Relaxed structures: P-3m1 PtSe2(0001) on Fm-3m PbTe(100)

5 cells of PtSe2(0001) on 3 of PbTe(100), with [1-100] along [001]; the film is strained by +4.7% and +0.7% in the plane and −3.7% along its normal. The learned potential PET-MAD placed the film on the substrate, for up to three pairs of terminations. DFT then relaxed up to 6 Å on each side of the interface, with the rest of the substrate held and the rest of the film rigid, and the same atoms of each slab alone.

The interface (21 Pb, 15 Pt, 30 Se and 21 Te atoms), relaxed in r2SCAN+rVV10:
87
Lattice="4.6017 4.6017 0 -9.2034 4.6017 0 0 0 50.4" pbc="T T F"
Te -2.306 2.303 7.531
Te 2.296 2.303 7.531
Te -2.306 6.905 7.531
Pb -0.006 0.011 7.681
Pb -4.607 4.613 7.681
Pb -0.006 4.613 7.681
Pb -2.298 2.302 10.653
Pb -6.9 6.903 10.653
Pb -2.298 6.903 10.653
Te -4.602 4.597 10.753
Te 0 4.597 10.753
Te -4.602 9.199 10.753
Pb 0 0 14.046
Te -2.301 2.301 14.046
Te 2.301 2.301 14.046
Pb -4.602 4.602 14.046
Pb 0 4.602 14.046
Te -2.301 6.902 14.046
Te 0 0 17.3
Pb -2.301 2.301 17.3
Pb 2.301 2.301 17.3
Te -4.602 4.602 17.3
Te 0 4.602 17.3
Pb -2.301 6.902 17.3
Pb 0 0 20.554
Te -2.301 2.301 20.554
Te 2.301 2.301 20.554
Pb -4.602 4.602 20.554
Pb 0 4.602 20.554
Te -2.301 6.902 20.554
Pb -2.294 2.293 23.909
Te -4.627 4.567 23.889
Te 0.003 4.594 23.855
Pb -6.909 6.883 23.891
Pb -2.314 6.876 23.882
Te -4.617 9.179 23.881
Te -2.286 2.299 27.029
Te 2.274 2.278 26.991
Pb -9.169 4.617 27.012
Pb -4.568 4.61 27.018
Pb 0.038 4.618 26.983
Te -2.335 6.851 26.972
Se 0.194 1.67 30.116
Se -6.242 3.564 30.137
Se -2.592 4.475 30.119
Se 1.089 5.358 30.116
Se -5.299 7.215 30.132
Pt -4.12 2.906 31.383
Pt -0.444 3.822 31.378
Pt 3.243 4.743 31.381
Pt -6.877 5.673 31.396
Pt -3.192 6.594 31.405
Se -1.99 2.268 32.622
Se 1.679 3.21 32.627
Se -4.739 5.039 32.628
Se -1.05 5.947 32.63
Se -3.831 8.735 32.631
Se 0.104 1.61 35.136
Se -6.338 3.45 35.136
Se -2.657 4.371 35.136
Se 1.024 5.291 35.136
Se -5.418 7.132 35.136
Pt -4.204 2.827 36.387
Pt -0.522 3.747 36.387
Pt 3.159 4.667 36.387
Pt -6.965 5.588 36.387
Pt -3.283 6.508 36.387
Se -2.066 2.201 37.634
Se 1.615 3.121 37.634
Se -4.827 4.962 37.634
Se -1.146 5.882 37.634
Se -3.907 8.643 37.634
Se 0.044 1.535 40.276
Se -6.399 3.376 40.276
Se -2.717 4.296 40.276
Se 0.964 5.217 40.276
Se -5.478 7.057 40.276
Pt -4.265 2.749 41.513
Pt -0.583 3.669 41.513
Pt 3.098 4.59 41.513
Pt -7.026 5.51 41.513
Pt -3.344 6.43 41.513
Se -2.132 2.12 42.763
Se 1.55 3.04 42.763
Se -4.893 4.881 42.763
Se -1.211 5.801 42.763
Se -3.972 8.562 42.763

The strained slab of P-3m1 PtSe2(0001) alone (15 Pt and 30 Se atoms), relaxed in r2SCAN+rVV10:
45
Lattice="4.6017 4.6017 0 -9.2034 4.6017 0 0 0 25.92" pbc="T T F"
Se 0.178 1.671 6.585
Se -6.264 3.511 6.585
Se -2.583 4.431 6.585
Se 1.098 5.351 6.585
Se -5.344 7.193 6.585
Pt -4.131 2.883 7.837
Pt -0.45 3.803 7.837
Pt 3.232 4.723 7.836
Pt -6.892 5.643 7.836
Pt -3.211 6.564 7.836
Se -1.999 2.254 9.073
Se 1.683 3.174 9.073
Se -4.76 5.015 9.074
Se -1.078 5.936 9.073
Se -3.84 8.697 9.073
Se 0.1 1.6 11.708
Se -6.343 3.44 11.708
Se -2.661 4.361 11.708
Se 1.02 5.281 11.708
Se -5.422 7.122 11.708
Pt -4.208 2.817 12.959
Pt -0.526 3.737 12.959
Pt 3.155 4.657 12.959
Pt -6.969 5.578 12.959
Pt -3.287 6.498 12.959
Se -2.071 2.191 14.207
Se 1.611 3.111 14.207
Se -4.832 4.952 14.207
Se -1.15 5.872 14.207
Se -3.911 8.633 14.207
Se 0.039 1.525 16.848
Se -6.403 3.366 16.848
Se -2.722 4.286 16.848
Se 0.96 5.207 16.848
Se -5.483 7.047 16.848
Pt -4.269 2.739 18.085
Pt -0.587 3.659 18.085
Pt 3.094 4.58 18.085
Pt -7.03 5.5 18.085
Pt -3.349 6.42 18.085
Se -2.136 2.11 19.335
Se 1.545 3.03 19.335
Se -4.897 4.871 19.335
Se -1.216 5.791 19.335
Se -3.977 8.552 19.335
